Relaxed point defects in ZrSnPt (F-43m)

Each is one defect in a periodic cell, named by the atoms that it adds and removes. Nearby atoms may have rearranged, and its site needn't be the most stable one. Unless it was free, the lattice is the bulk crystal's, which may come from another functional.

One interstitial He atom (HePt4Sn4Zr4), relaxed in r2SCAN with the lattice free:
13
Lattice="-0.0001 0 -6.4006 6.4006 0 0.0001 0.0001 -6.4006 -0.0001" pbc="T T T"
Sn 3.312 -6.389 -6.39
Sn 0.142 -3.219 -6.39
Pt 1.727 -4.804 -4.805
Pt 4.927 -1.604 -4.805
Sn 0.142 -6.389 -3.22
Zr 0.129 -3.206 -3.207
Sn 3.312 -3.219 -3.22
Zr 3.325 -0.001 -3.207
Pt 4.927 -4.804 -1.605
Pt 1.727 -1.603 -1.605
He 4.927 -1.603 -1.605
Zr 3.325 -3.206 -0.002
Zr 0.129 -0.001 -0.003
